Relaxed structures from a DFT study of these cases:
- a 2-atom Pd cluster on Ru(0001)
- a single Pd adatom on Ru(0001)
- a 3-atom Pd cluster on Ru(0001)
- a 4-atom Pd cluster on Ru(0001)
- a 5-atom Pd cluster on Ru(0001)
- a 6-atom Pd cluster on Ru(0001)

They can include metastable forms and reference structures, such as a clean host or a free molecule. Learned potentials proposed many of the starting structures, and made any amorphous part.

A slab (Pd4Ru64), relaxed in PBEsol with the first 32 atoms held:
68
Lattice="10.7644 0 0 5.3822 9.3222 0 0 0 24.8492" pbc="T T F"
Ru 0 0 1.996
Ru 2.692 0 1.996
Ru 5.382 0 1.996
Ru 8.073 0 1.996
Ru 1.345 2.33 1.996
Ru 4.037 2.33 1.996
Ru 6.728 2.33 1.996
Ru 9.419 2.33 1.996
Ru 2.692 4.662 1.996
Ru 5.382 4.662 1.996
Ru 8.073 4.662 1.996
Ru 10.764 4.662 1.996
Ru 4.037 6.992 1.996
Ru 6.728 6.992 1.996
Ru 9.419 6.992 1.996
Ru 12.11 6.992 1.996
Ru 2.692 1.554 4.119
Ru 5.382 1.554 4.119
Ru 8.073 1.554 4.119
Ru 10.764 1.554 4.119
Ru 4.037 3.884 4.119
Ru 6.728 3.884 4.119
Ru 9.419 3.884 4.119
Ru 12.11 3.884 4.119
Ru 5.382 6.215 4.119
Ru 8.073 6.215 4.119
Ru 10.764 6.215 4.119
Ru 13.456 6.215 4.119
Ru 6.728 8.546 4.119
Ru 9.419 8.546 4.119
Ru 12.11 8.546 4.119
Ru 14.801 8.546 4.119
Ru 8.072 0 6.234
Ru 4.045 2.325 6.227
Ru 6.73 2.33 6.231
Ru 9.412 2.325 6.229
Ru 12.103 2.323 6.228
Ru 5.387 4.667 6.238
Ru 8.069 4.663 6.245
Ru 10.757 4.665 6.232
Ru 13.458 4.67 6.227
Ru 4.04 6.995 6.237
Ru 9.415 6.993 6.246
Ru 12.11 7 6.229
Ru 5.381 9.317 6.237
Ru 8.071 9.314 6.238
Ru 10.766 9.32 6.231
Ru 6.727 6.991 6.253
Ru 2.679 1.512 8.307
Ru 5.403 1.541 8.294
Ru 10.743 1.531 8.298
Ru 8.073 1.557 8.287
Ru 4.066 3.915 8.306
Ru 6.729 3.88 8.298
Ru 9.385 3.872 8.301
Ru 12.094 3.893 8.313
Ru 5.376 6.211 8.302
Ru 8.076 6.213 8.308
Ru 10.758 6.25 8.301
Ru 13.464 6.244 8.297
Ru 9.423 8.545 8.298
Ru 12.106 8.544 8.286
Ru 14.796 8.548 8.288
Ru 6.728 8.552 8.302
Pd 4.043 2.326 10.36
Pd 12.061 2.31 10.405
Pd 10.702 4.697 10.381
Pd 13.449 4.713 10.405

A slab (Pd4Ru64), relaxed in RPBE with the first 32 atoms held:
68
Lattice="10.9376 0 0 5.4688 9.4723 0 0 0 25.2491" pbc="T T F"
Ru 0 0 2.028
Ru 2.735 0 2.028
Ru 5.469 0 2.028
Ru 8.203 0 2.028
Ru 1.367 2.368 2.028
Ru 4.102 2.368 2.028
Ru 6.837 2.368 2.028
Ru 9.57 2.368 2.028
Ru 2.735 4.737 2.028
Ru 5.469 4.737 2.028
Ru 8.203 4.737 2.028
Ru 10.937 4.737 2.028
Ru 4.102 7.104 2.028
Ru 6.836 7.104 2.028
Ru 9.57 7.104 2.028
Ru 12.305 7.104 2.028
Ru 2.735 1.579 4.185
Ru 5.469 1.579 4.185
Ru 8.203 1.579 4.185
Ru 10.937 1.579 4.185
Ru 4.102 3.947 4.185
Ru 6.836 3.947 4.185
Ru 9.57 3.947 4.185
Ru 12.305 3.947 4.185
Ru 5.469 6.315 4.185
Ru 8.203 6.315 4.185
Ru 10.937 6.315 4.185
Ru 13.672 6.315 4.185
Ru 6.837 8.683 4.185
Ru 9.57 8.683 4.185
Ru 12.305 8.683 4.185
Ru 15.039 8.683 4.185
Ru 0.003 0.002 6.345
Ru 2.732 0.002 6.345
Ru 5.464 0.003 6.336
Ru 8.208 0.003 6.336
Ru 4.098 2.37 6.345
Ru 6.836 2.375 6.318
Ru 9.573 2.37 6.345
Ru 2.734 4.733 6.345
Ru 5.47 4.737 6.334
Ru 8.202 4.737 6.334
Ru 10.938 4.733 6.345
Ru 4.108 7.101 6.318
Ru 6.836 7.103 6.334
Ru 9.564 7.101 6.318
Ru 12.305 7.098 6.336
Ru 1.367 2.368 6.351
Ru 2.744 1.573 8.435
Ru 5.454 1.635 8.433
Ru 8.218 1.635 8.433
Ru 10.928 1.573 8.435
Ru 6.836 3.921 8.411
Ru 4.114 3.954 8.418
Ru 9.559 3.954 8.418
Ru 12.305 3.958 8.435
Ru 5.447 6.328 8.411
Ru 8.225 6.328 8.411
Ru 10.897 6.274 8.433
Ru 13.713 6.274 8.433
Ru 6.836 8.669 8.418
Ru 9.515 8.668 8.433
Ru 12.305 8.683 8.444
Ru 15.095 8.668 8.433
Pd 5.373 0.055 10.532
Pd 8.299 0.055 10.532
Pd 12.305 6.994 10.532
Pd 12.305 8.683 12.58

A slab (Pd4Ru64), relaxed in PBEsol with the first 32 atoms held:
68
Lattice="10.7644 0 0 5.3822 9.3222 0 0 0 24.8492" pbc="T T F"
Ru 0 0 1.996
Ru 2.692 0 1.996
Ru 5.382 0 1.996
Ru 8.073 0 1.996
Ru 1.345 2.33 1.996
Ru 4.037 2.33 1.996
Ru 6.728 2.33 1.996
Ru 9.419 2.33 1.996
Ru 2.692 4.662 1.996
Ru 5.382 4.662 1.996
Ru 8.073 4.662 1.996
Ru 10.764 4.662 1.996
Ru 4.037 6.992 1.996
Ru 6.728 6.992 1.996
Ru 9.419 6.992 1.996
Ru 12.11 6.992 1.996
Ru 2.692 1.554 4.119
Ru 5.382 1.554 4.119
Ru 8.073 1.554 4.119
Ru 10.764 1.554 4.119
Ru 4.037 3.884 4.119
Ru 6.728 3.884 4.119
Ru 9.419 3.884 4.119
Ru 12.11 3.884 4.119
Ru 5.382 6.215 4.119
Ru 8.073 6.215 4.119
Ru 10.764 6.215 4.119
Ru 13.456 6.215 4.119
Ru 6.728 8.546 4.119
Ru 9.419 8.546 4.119
Ru 12.11 8.546 4.119
Ru 14.801 8.546 4.119
Ru 0.003 0.002 6.246
Ru 2.689 0.002 6.246
Ru 5.376 0.004 6.234
Ru 8.08 0.004 6.234
Ru 4.034 2.332 6.246
Ru 6.728 2.338 6.221
Ru 9.422 2.332 6.246
Ru 2.691 4.658 6.246
Ru 5.384 4.662 6.236
Ru 8.072 4.662 6.236
Ru 10.765 4.658 6.245
Ru 4.043 6.988 6.221
Ru 6.728 6.99 6.236
Ru 9.412 6.988 6.221
Ru 12.11 6.984 6.234
Ru 1.346 2.331 6.251
Ru 2.7 1.549 8.309
Ru 10.756 1.549 8.309
Ru 5.368 1.608 8.307
Ru 8.088 1.608 8.307
Ru 4.048 3.891 8.292
Ru 6.728 3.862 8.286
Ru 9.407 3.891 8.292
Ru 12.11 3.894 8.309
Ru 5.363 6.226 8.286
Ru 8.092 6.226 8.286
Ru 10.725 6.175 8.307
Ru 13.495 6.175 8.307
Ru 6.728 8.532 8.292
Ru 9.365 8.531 8.307
Ru 12.11 8.545 8.298
Ru 14.855 8.531 8.307
Pd 5.313 0.04 10.342
Pd 8.143 0.04 10.342
Pd 12.11 6.912 10.343
Pd 12.11 8.546 12.331

A slab (Pd5Ru64), relaxed in r2SCAN+rVV10 with the first 32 atoms held:
69
Lattice="10.7864 0 0 5.3932 9.3413 0 0 0 24.9" pbc="T T F"
Ru 0 0 2
Ru 2.697 0 2
Ru 5.393 0 2
Ru 8.09 0 2
Ru 1.348 2.335 2
Ru 4.045 2.335 2
Ru 6.742 2.335 2
Ru 9.438 2.335 2
Ru 2.697 4.671 2
Ru 5.393 4.671 2
Ru 8.09 4.671 2
Ru 10.786 4.671 2
Ru 4.045 7.006 2
Ru 6.742 7.006 2
Ru 9.438 7.006 2
Ru 12.135 7.006 2
Ru 2.697 1.557 4.127
Ru 5.393 1.557 4.127
Ru 8.09 1.557 4.127
Ru 10.786 1.557 4.127
Ru 4.045 3.892 4.127
Ru 6.742 3.892 4.127
Ru 9.438 3.892 4.127
Ru 12.135 3.892 4.127
Ru 5.393 6.228 4.127
Ru 8.09 6.228 4.127
Ru 10.786 6.228 4.127
Ru 13.483 6.228 4.127
Ru 6.742 8.563 4.127
Ru 9.438 8.563 4.127
Ru 12.135 8.563 4.127
Ru 14.831 8.563 4.127
Ru 2.69 0.006 6.248
Ru 5.386 0.004 6.24
Ru 8.099 -0.001 6.244
Ru 4.036 2.338 6.248
Ru 6.741 2.344 6.242
Ru 5.39 4.673 6.242
Ru 8.09 4.671 6.238
Ru 4.051 7.002 6.243
Ru 6.738 7.007 6.242
Ru 9.43 7.002 6.242
Ru 12.14 6.998 6.244
Ru 0.003 0.004 6.254
Ru 1.348 2.335 6.267
Ru 9.445 2.336 6.255
Ru 2.695 4.666 6.254
Ru 10.79 4.664 6.254
Ru 2.704 1.552 8.316
Ru 5.356 1.568 8.318
Ru 8.126 1.567 8.322
Ru 10.781 1.556 8.32
Ru 4.046 3.897 8.31
Ru 6.742 3.93 8.307
Ru 9.434 3.894 8.318
Ru 12.133 3.898 8.32
Ru 5.398 6.225 8.302
Ru 8.057 6.207 8.307
Ru 10.796 6.19 8.322
Ru 13.504 6.209 8.31
Ru 6.738 8.56 8.31
Ru 9.41 8.591 8.318
Ru 12.146 8.556 8.336
Ru 14.858 8.553 8.311
Pd 6.759 2.363 10.393
Pd 12.192 6.947 10.444
Pd 9.422 6.977 10.392
Pd 13.561 9.319 10.444
Pd 5.374 0.011 10.466

A slab (Pd5Ru64), relaxed in r2SCAN+rVV10 with the first 32 atoms held:
69
Lattice="10.7864 0 0 5.3932 9.3413 0 0 0 24.9" pbc="T T F"
Ru 0 0 2
Ru 2.697 0 2
Ru 5.393 0 2
Ru 8.09 0 2
Ru 1.348 2.335 2
Ru 4.045 2.335 2
Ru 6.742 2.335 2
Ru 9.438 2.335 2
Ru 2.697 4.671 2
Ru 5.393 4.671 2
Ru 8.09 4.671 2
Ru 10.786 4.671 2
Ru 4.045 7.006 2
Ru 6.742 7.006 2
Ru 9.438 7.006 2
Ru 12.135 7.006 2
Ru 2.697 1.557 4.127
Ru 5.393 1.557 4.127
Ru 8.09 1.557 4.127
Ru 10.786 1.557 4.127
Ru 4.045 3.892 4.127
Ru 6.742 3.892 4.127
Ru 9.438 3.892 4.127
Ru 12.135 3.892 4.127
Ru 5.393 6.228 4.127
Ru 8.09 6.228 4.127
Ru 10.786 6.228 4.127
Ru 13.483 6.228 4.127
Ru 6.742 8.563 4.127
Ru 9.438 8.563 4.127
Ru 12.135 8.563 4.127
Ru 14.831 8.563 4.127
Ru 0.016 0.016 6.237
Ru 5.392 0.002 6.246
Ru 8.074 0.002 6.245
Ru 4.046 2.333 6.247
Ru 12.133 2.336 6.25
Ru 2.697 4.662 6.24
Ru 5.387 4.656 6.245
Ru 6.764 7.012 6.236
Ru 9.438 7.005 6.25
Ru 12.128 7.011 6.24
Ru 14.82 7 6.221
Ru 6.738 2.333 6.269
Ru 9.437 2.334 6.255
Ru 8.088 4.67 6.254
Ru 10.784 4.67 6.257
Ru 8.085 9.339 6.26
Ru 2.698 1.555 8.313
Ru 5.384 1.551 8.31
Ru 8.091 1.553 8.323
Ru 10.792 1.607 8.326
Ru 4.034 3.902 8.322
Ru 6.739 3.895 8.323
Ru 9.44 3.893 8.317
Ru 12.128 3.876 8.31
Ru 5.358 6.189 8.29
Ru 8.133 6.209 8.325
Ru 10.769 6.231 8.31
Ru 13.499 6.237 8.327
Ru 12.138 8.55 8.322
Ru 6.769 8.577 8.33
Ru 9.437 8.565 8.313
Ru 14.779 8.551 8.29
Pd 6.648 6.916 10.38
Pd 16.055 9.306 10.377
Pd 4.161 5.492 10.467
Pd 13.574 7.862 10.467
Pd 4.77 7.429 12.155

A slab (Pd5Ru64), relaxed in RPBE with the first 32 atoms held:
69
Lattice="10.9376 0 0 5.4688 9.4723 0 0 0 25.2491" pbc="T T F"
Ru 0 0 2.028
Ru 2.735 0 2.028
Ru 5.469 0 2.028
Ru 8.203 0 2.028
Ru 1.367 2.368 2.028
Ru 4.102 2.368 2.028
Ru 6.837 2.368 2.028
Ru 9.57 2.368 2.028
Ru 2.735 4.737 2.028
Ru 5.469 4.737 2.028
Ru 8.203 4.737 2.028
Ru 10.937 4.737 2.028
Ru 4.102 7.104 2.028
Ru 6.836 7.104 2.028
Ru 9.57 7.104 2.028
Ru 12.305 7.104 2.028
Ru 2.735 1.579 4.185
Ru 5.469 1.579 4.185
Ru 8.203 1.579 4.185
Ru 10.937 1.579 4.185
Ru 4.102 3.947 4.185
Ru 6.836 3.947 4.185
Ru 9.57 3.947 4.185
Ru 12.305 3.947 4.185
Ru 5.469 6.315 4.185
Ru 8.203 6.315 4.185
Ru 10.937 6.315 4.185
Ru 13.672 6.315 4.185
Ru 6.837 8.683 4.185
Ru 9.57 8.683 4.185
Ru 12.305 8.683 4.185
Ru 15.039 8.683 4.185
Ru 0.004 0.004 6.339
Ru 2.729 0.006 6.336
Ru 5.463 0.003 6.332
Ru 8.211 -0.001 6.332
Ru 4.094 2.37 6.336
Ru 6.835 2.376 6.327
Ru 9.576 2.368 6.343
Ru 2.733 4.731 6.339
Ru 5.466 4.739 6.326
Ru 8.203 4.736 6.323
Ru 10.941 4.731 6.342
Ru 4.108 7.101 6.328
Ru 6.832 7.105 6.326
Ru 9.563 7.101 6.327
Ru 12.31 7.098 6.332
Ru 1.367 2.368 6.353
Ru 2.741 1.575 8.425
Ru 5.436 1.595 8.436
Ru 8.236 1.591 8.439
Ru 10.933 1.576 8.429
Ru 9.567 3.949 8.427
Ru 4.103 3.951 8.419
Ru 6.836 3.98 8.412
Ru 12.305 3.952 8.429
Ru 5.474 6.312 8.409
Ru 8.175 6.299 8.413
Ru 10.944 6.28 8.439
Ru 13.69 6.296 8.42
Ru 6.833 8.68 8.419
Ru 9.54 8.704 8.436
Ru 15.064 8.677 8.42
Ru 12.323 8.672 8.46
Pd 5.448 0.012 10.629
Pd 6.857 2.429 10.566
Pd 12.374 7.021 10.613
Pd 9.529 7.056 10.566
Pd 13.779 9.454 10.613

A slab (Pd5Ru64), relaxed in PBEsol with the first 32 atoms held:
69
Lattice="10.7644 0 0 5.3822 9.3222 0 0 0 24.8492" pbc="T T F"
Ru 0 0 1.996
Ru 2.692 0 1.996
Ru 5.382 0 1.996
Ru 8.073 0 1.996
Ru 1.345 2.33 1.996
Ru 4.037 2.33 1.996
Ru 6.728 2.33 1.996
Ru 9.419 2.33 1.996
Ru 2.692 4.662 1.996
Ru 5.382 4.662 1.996
Ru 8.073 4.662 1.996
Ru 10.764 4.662 1.996
Ru 4.037 6.992 1.996
Ru 6.728 6.992 1.996
Ru 9.419 6.992 1.996
Ru 12.11 6.992 1.996
Ru 2.692 1.554 4.119
Ru 5.382 1.554 4.119
Ru 8.073 1.554 4.119
Ru 10.764 1.554 4.119
Ru 4.037 3.884 4.119
Ru 6.728 3.884 4.119
Ru 9.419 3.884 4.119
Ru 12.11 3.884 4.119
Ru 5.382 6.215 4.119
Ru 8.073 6.215 4.119
Ru 10.764 6.215 4.119
Ru 13.456 6.215 4.119
Ru 6.728 8.546 4.119
Ru 9.419 8.546 4.119
Ru 12.11 8.546 4.119
Ru 14.801 8.546 4.119
Ru 0.004 0.003 6.241
Ru 2.684 0.006 6.235
Ru 5.375 0.004 6.228
Ru 8.083 -0.001 6.231
Ru 4.028 2.334 6.235
Ru 6.727 2.339 6.23
Ru 9.426 2.331 6.242
Ru 2.69 4.657 6.241
Ru 5.38 4.664 6.229
Ru 8.073 4.661 6.226
Ru 10.768 4.655 6.242
Ru 4.043 6.988 6.231
Ru 6.725 6.992 6.229
Ru 9.411 6.988 6.23
Ru 12.116 6.984 6.231
Ru 1.345 2.331 6.254
Ru 2.698 1.55 8.299
Ru 5.342 1.566 8.303
Ru 8.112 1.564 8.306
Ru 10.76 1.552 8.303
Ru 4.038 3.889 8.295
Ru 6.728 3.921 8.295
Ru 9.416 3.886 8.303
Ru 12.109 3.89 8.303
Ru 5.388 6.212 8.286
Ru 8.041 6.196 8.295
Ru 10.775 6.176 8.306
Ru 13.477 6.195 8.297
Ru 6.725 8.542 8.295
Ru 12.122 8.538 8.317
Ru 14.829 8.536 8.297
Ru 9.388 8.574 8.304
Pd 5.37 0.007 10.438
Pd 6.743 2.341 10.364
Pd 12.16 6.947 10.415
Pd 9.417 6.973 10.364
Pd 13.519 9.301 10.415

A slab (Pd5Ru64), relaxed in RPBE with the first 32 atoms held:
69
Lattice="10.9376 0 0 5.4688 9.4723 0 0 0 25.2491" pbc="T T F"
Ru 0 0 2.028
Ru 2.735 0 2.028
Ru 5.469 0 2.028
Ru 8.203 0 2.028
Ru 1.367 2.368 2.028
Ru 4.102 2.368 2.028
Ru 6.837 2.368 2.028
Ru 9.57 2.368 2.028
Ru 2.735 4.737 2.028
Ru 5.469 4.737 2.028
Ru 8.203 4.737 2.028
Ru 10.937 4.737 2.028
Ru 4.102 7.104 2.028
Ru 6.836 7.104 2.028
Ru 9.57 7.104 2.028
Ru 12.305 7.104 2.028
Ru 2.735 1.579 4.185
Ru 5.469 1.579 4.185
Ru 8.203 1.579 4.185
Ru 10.937 1.579 4.185
Ru 4.102 3.947 4.185
Ru 6.836 3.947 4.185
Ru 9.57 3.947 4.185
Ru 12.305 3.947 4.185
Ru 5.469 6.315 4.185
Ru 8.203 6.315 4.185
Ru 10.937 6.315 4.185
Ru 13.672 6.315 4.185
Ru 6.837 8.683 4.185
Ru 9.57 8.683 4.185
Ru 12.305 8.683 4.185
Ru 15.039 8.683 4.185
Ru 0.016 0.016 6.324
Ru 5.468 0.003 6.333
Ru 8.189 0.001 6.333
Ru 4.104 2.366 6.333
Ru 9.57 2.367 6.34
Ru 12.304 2.369 6.335
Ru 2.736 4.729 6.327
Ru 5.463 4.723 6.333
Ru 8.202 4.736 6.34
Ru 10.936 4.735 6.342
Ru 6.858 7.11 6.324
Ru 9.571 7.103 6.335
Ru 12.299 7.109 6.327
Ru 15.029 7.098 6.311
Ru 8.198 9.469 6.348
Ru 6.833 2.366 6.354
Ru 2.736 1.578 8.423
Ru 5.46 1.573 8.42
Ru 8.204 1.577 8.433
Ru 10.945 1.625 8.436
Ru 6.835 3.949 8.433
Ru 9.572 3.948 8.426
Ru 12.297 3.93 8.42
Ru 4.091 3.958 8.433
Ru 5.436 6.275 8.41
Ru 8.245 6.299 8.436
Ru 10.919 6.317 8.42
Ru 13.691 6.326 8.443
Ru 6.862 8.697 8.446
Ru 9.57 8.685 8.423
Ru 12.309 8.668 8.433
Ru 14.988 8.674 8.41
Pd 6.749 7.012 10.547
Pd 16.283 9.444 10.546
Pd 4.219 5.56 10.632
Pd 13.758 7.978 10.633
Pd 4.835 7.53 12.38

A slab (Pd5Ru64), relaxed in PBEsol with the first 32 atoms held:
69
Lattice="10.7644 0 0 5.3822 9.3222 0 0 0 24.8492" pbc="T T F"
Ru 0 0 1.996
Ru 2.692 0 1.996
Ru 5.382 0 1.996
Ru 8.073 0 1.996
Ru 1.345 2.33 1.996
Ru 4.037 2.33 1.996
Ru 6.728 2.33 1.996
Ru 9.419 2.33 1.996
Ru 2.692 4.662 1.996
Ru 5.382 4.662 1.996
Ru 8.073 4.662 1.996
Ru 10.764 4.662 1.996
Ru 4.037 6.992 1.996
Ru 6.728 6.992 1.996
Ru 9.419 6.992 1.996
Ru 12.11 6.992 1.996
Ru 2.692 1.554 4.119
Ru 5.382 1.554 4.119
Ru 8.073 1.554 4.119
Ru 10.764 1.554 4.119
Ru 4.037 3.884 4.119
Ru 6.728 3.884 4.119
Ru 9.419 3.884 4.119
Ru 12.11 3.884 4.119
Ru 5.382 6.215 4.119
Ru 8.073 6.215 4.119
Ru 10.764 6.215 4.119
Ru 13.456 6.215 4.119
Ru 6.728 8.546 4.119
Ru 9.419 8.546 4.119
Ru 12.11 8.546 4.119
Ru 14.801 8.546 4.119
Ru 0.017 0.017 6.224
Ru 5.382 0.003 6.234
Ru 8.058 0.003 6.232
Ru 4.038 2.329 6.234
Ru 9.418 2.33 6.243
Ru 12.109 2.332 6.237
Ru 5.377 4.647 6.232
Ru 2.691 4.653 6.229
Ru 8.072 4.661 6.243
Ru 10.763 4.66 6.244
Ru 6.75 6.998 6.223
Ru 9.42 6.99 6.237
Ru 12.103 6.996 6.229
Ru 14.789 6.985 6.208
Ru 8.07 9.32 6.248
Ru 6.725 2.329 6.256
Ru 5.373 1.549 8.294
Ru 2.693 1.553 8.298
Ru 8.074 1.551 8.31
Ru 10.77 1.597 8.314
Ru 4.026 3.897 8.311
Ru 6.726 3.887 8.31
Ru 9.42 3.885 8.302
Ru 12.104 3.869 8.296
Ru 5.351 6.179 8.27
Ru 8.112 6.199 8.314
Ru 10.748 6.217 8.296
Ru 13.467 6.222 8.314
Ru 9.419 8.548 8.298
Ru 12.115 8.531 8.311
Ru 14.754 8.536 8.27
Ru 6.756 8.561 8.314
Pd 4.164 5.499 10.441
Pd 6.619 6.907 10.358
Pd 13.57 7.848 10.44
Pd 16.019 9.271 10.357
Pd 4.761 7.412 12.139

A slab (Pd6Ru64), relaxed in r2SCAN+rVV10 with the first 32 atoms held:
70
Lattice="10.7864 0 0 5.3932 9.3413 0 0 0 24.9" pbc="T T F"
Ru 0 0 2
Ru 2.697 0 2
Ru 5.393 0 2
Ru 8.09 0 2
Ru 1.348 2.335 2
Ru 4.045 2.335 2
Ru 6.742 2.335 2
Ru 9.438 2.335 2
Ru 2.697 4.671 2
Ru 5.393 4.671 2
Ru 8.09 4.671 2
Ru 10.786 4.671 2
Ru 4.045 7.006 2
Ru 6.742 7.006 2
Ru 9.438 7.006 2
Ru 12.135 7.006 2
Ru 2.697 1.557 4.127
Ru 5.393 1.557 4.127
Ru 8.09 1.557 4.127
Ru 10.786 1.557 4.127
Ru 4.045 3.892 4.127
Ru 6.742 3.892 4.127
Ru 9.438 3.892 4.127
Ru 12.135 3.892 4.127
Ru 5.393 6.228 4.127
Ru 8.09 6.228 4.127
Ru 10.786 6.228 4.127
Ru 13.483 6.228 4.127
Ru 6.742 8.563 4.127
Ru 9.438 8.563 4.127
Ru 12.135 8.563 4.127
Ru 14.831 8.563 4.127
Ru 0.001 0.002 6.234
Ru 4.039 2.341 6.244
Ru 6.75 2.341 6.244
Ru 5.395 4.679 6.244
Ru 4.045 7.006 6.234
Ru 6.744 7.006 6.234
Ru 8.085 9.339 6.244
Ru 10.788 9.334 6.244
Ru 13.491 9.339 6.245
Ru 9.443 2.344 6.251
Ru 12.133 2.343 6.251
Ru 8.1 4.671 6.251
Ru 10.788 4.672 6.267
Ru 13.477 4.671 6.251
Ru 9.444 7.001 6.251
Ru 12.131 7.001 6.251
Ru 2.669 1.583 8.321
Ru 5.394 1.558 8.343
Ru 8.12 1.583 8.32
Ru 10.787 1.554 8.313
Ru 4.01 3.906 8.32
Ru 6.779 3.905 8.32
Ru 9.432 3.889 8.316
Ru 12.143 3.889 8.316
Ru 8.087 6.231 8.313
Ru 10.788 6.237 8.316
Ru 13.487 6.23 8.313
Ru 5.394 6.273 8.306
Ru 6.704 8.541 8.306
Ru 9.447 8.526 8.321
Ru 12.129 8.526 8.32
Ru 14.871 8.541 8.306
Pd 5.398 4.708 10.395
Pd 8.063 9.325 10.396
Pd 13.518 9.326 10.395
Pd 4.01 2.36 10.476
Pd 6.786 2.36 10.476
Pd 10.791 9.297 10.476

A slab (Pd6Ru64), relaxed in r2SCAN+rVV10 with the first 32 atoms held:
70
Lattice="10.7864 0 0 5.3932 9.3413 0 0 0 24.9" pbc="T T F"
Ru 0 0 2
Ru 2.697 0 2
Ru 5.393 0 2
Ru 8.09 0 2
Ru 1.348 2.335 2
Ru 4.045 2.335 2
Ru 6.742 2.335 2
Ru 9.438 2.335 2
Ru 2.697 4.671 2
Ru 5.393 4.671 2
Ru 8.09 4.671 2
Ru 10.786 4.671 2
Ru 4.045 7.006 2
Ru 6.742 7.006 2
Ru 9.438 7.006 2
Ru 12.135 7.006 2
Ru 2.697 1.557 4.127
Ru 5.393 1.557 4.127
Ru 8.09 1.557 4.127
Ru 10.786 1.557 4.127
Ru 4.045 3.892 4.127
Ru 6.742 3.892 4.127
Ru 9.438 3.892 4.127
Ru 12.135 3.892 4.127
Ru 5.393 6.228 4.127
Ru 8.09 6.228 4.127
Ru 10.786 6.228 4.127
Ru 13.483 6.228 4.127
Ru 6.742 8.563 4.127
Ru 9.438 8.563 4.127
Ru 12.135 8.563 4.127
Ru 14.831 8.563 4.127
Ru 0.004 0.001 6.242
Ru 4.035 2.335 6.25
Ru 6.753 2.342 6.245
Ru 5.394 4.68 6.234
Ru 4.047 7.007 6.24
Ru 6.743 7.009 6.243
Ru 8.086 9.339 6.239
Ru 10.781 9.334 6.249
Ru 13.492 9.337 6.234
Ru 9.446 2.343 6.25
Ru 12.135 2.341 6.256
Ru 8.101 4.674 6.25
Ru 10.789 4.672 6.264
Ru 13.478 4.669 6.259
Ru 9.443 7.005 6.256
Ru 12.131 7.003 6.259
Ru 2.652 1.543 8.317
Ru 10.79 1.547 8.31
Ru 5.384 1.553 8.323
Ru 8.144 1.566 8.315
Ru 4.008 3.916 8.325
Ru 6.778 3.935 8.315
Ru 9.429 3.887 8.317
Ru 12.141 3.891 8.322
Ru 5.395 6.233 8.31
Ru 8.084 6.236 8.31
Ru 10.789 6.235 8.323
Ru 13.494 6.234 8.32
Ru 9.407 8.535 8.317
Ru 12.134 8.521 8.324
Ru 6.745 8.566 8.303
Ru 14.839 8.561 8.31
Pd 3.946 2.309 10.422
Pd 6.842 2.389 10.409
Pd 5.372 4.658 10.42
Pd 10.723 9.266 10.424
Pd 13.47 9.326 10.42
Pd 5.464 1.599 12.418

A slab (Pd6Ru64), relaxed in r2SCAN+rVV10 with the first 32 atoms held:
70
Lattice="10.7864 0 0 5.3932 9.3413 0 0 0 24.9" pbc="T T F"
Ru 0 0 2
Ru 2.697 0 2
Ru 5.393 0 2
Ru 8.09 0 2
Ru 1.348 2.335 2
Ru 4.045 2.335 2
Ru 6.742 2.335 2
Ru 9.438 2.335 2
Ru 2.697 4.671 2
Ru 5.393 4.671 2
Ru 8.09 4.671 2
Ru 10.786 4.671 2
Ru 4.045 7.006 2
Ru 6.742 7.006 2
Ru 9.438 7.006 2
Ru 12.135 7.006 2
Ru 2.697 1.557 4.127
Ru 5.393 1.557 4.127
Ru 8.09 1.557 4.127
Ru 10.786 1.557 4.127
Ru 4.045 3.892 4.127
Ru 6.742 3.892 4.127
Ru 9.438 3.892 4.127
Ru 12.135 3.892 4.127
Ru 5.393 6.228 4.127
Ru 8.09 6.228 4.127
Ru 10.786 6.228 4.127
Ru 13.483 6.228 4.127
Ru 6.742 8.563 4.127
Ru 9.438 8.563 4.127
Ru 12.135 8.563 4.127
Ru 14.831 8.563 4.127
Ru 0.012 0.016 6.246
Ru 5.385 0.016 6.246
Ru 8.091 0.003 6.21
Ru 1.353 2.338 6.25
Ru 4.045 2.338 6.25
Ru 6.734 2.342 6.238
Ru 9.45 2.342 6.238
Ru 5.389 4.677 6.241
Ru 10.795 4.677 6.24
Ru 4.054 6.99 6.243
Ru 12.129 6.989 6.243
Ru 2.699 0.005 6.267
Ru 8.092 4.672 6.252
Ru 13.485 4.677 6.263
Ru 6.743 7.008 6.259
Ru 9.44 7.008 6.259
Ru 8.091 1.544 8.326
Ru 2.699 1.568 8.311
Ru 5.395 1.552 8.325
Ru 10.787 1.552 8.324
Ru 4.046 3.896 8.312
Ru 6.741 3.908 8.32
Ru 9.442 3.908 8.321
Ru 12.136 3.896 8.312
Ru 5.428 6.202 8.329
Ru 8.091 6.22 8.325
Ru 10.754 6.201 8.329
Ru 13.485 6.204 8.336
Ru 6.738 8.566 8.325
Ru 9.444 8.566 8.325
Ru 12.121 8.607 8.281
Ru 14.848 8.607 8.281
Pd 12.108 7.17 10.392
Pd 14.862 7.17 10.393
Pd 6.711 0.684 10.481
Pd 9.472 0.683 10.481
Pd 8.091 3.093 10.454
Pd 13.484 8.537 12.173
